Relaxed structures from a DFT study of the aqueous cleavage of the Hf-N bond of Hf(OH)3-NH2 (a cluster model of the oxidised surface of a nitride of Hf) by OH⁻; 3 further explicit waters, hydrolysis

They can include metastable forms and fragments. Learned potentials proposed many of the starting structures.

The reactants' complex (12 H, 1 Hf, 1 N and 7 O atoms, charge -1, singlet), relaxed in B3LYP-D4 in a continuum of water:
21
pbc="F F F"
O -0.081 -2.214 -0.019
Hf 0.658 -0.356 0.541
O -1.174 0.214 1.331
O 0.045 0.787 -1.141
N 1.528 1.762 1.337
O 1.411 -1.007 2.347
O 2.48 -0.588 -0.436
O -2.563 -2.094 -1.184
O -2.453 0.616 -1.97
H 0.501 -2.826 -0.493
H -1.851 0.651 0.798
H 0.68 0.938 -1.854
H 1.388 2.511 0.654
H 2.532 1.729 1.531
H 1.93 -0.515 2.995
H 2.643 -0.293 -1.341
H -1.5 0.729 -1.664
H -1.67 -2.17 -0.762
H -2.608 -1.154 -1.465
H -2.971 1.208 -1.406
H 1.076 2.071 2.202

The products' complex (12 H, 1 Hf, 1 N and 7 O atoms, charge -1, singlet), relaxed in B3LYP-D4 in a continuum of water:
21
pbc="F F F"
O -2.639 0.546 0.046
Hf -0.963 -0.138 -0.983
O -1.344 -2.138 -0.613
O -0.358 1.918 -0.898
N 2.236 -1.792 1.239
O -1.883 -0.151 -2.819
O 0.894 -0.525 -1.84
O 0.361 2.427 1.587
O 0.015 -0.283 1.117
H -2.808 1.487 0.183
H -1.087 -2.588 0.202
H 0.408 2.145 -1.444
H 3.043 -1.322 0.822
H 2.517 -2.081 2.179
H -2.826 0.053 -2.884
H 1.588 0.139 -1.946
H 0.871 -0.834 1.186
H 0.061 2.348 0.628
H -0.387 2.827 2.056
H 0.212 0.611 1.481
H 2.087 -2.649 0.7
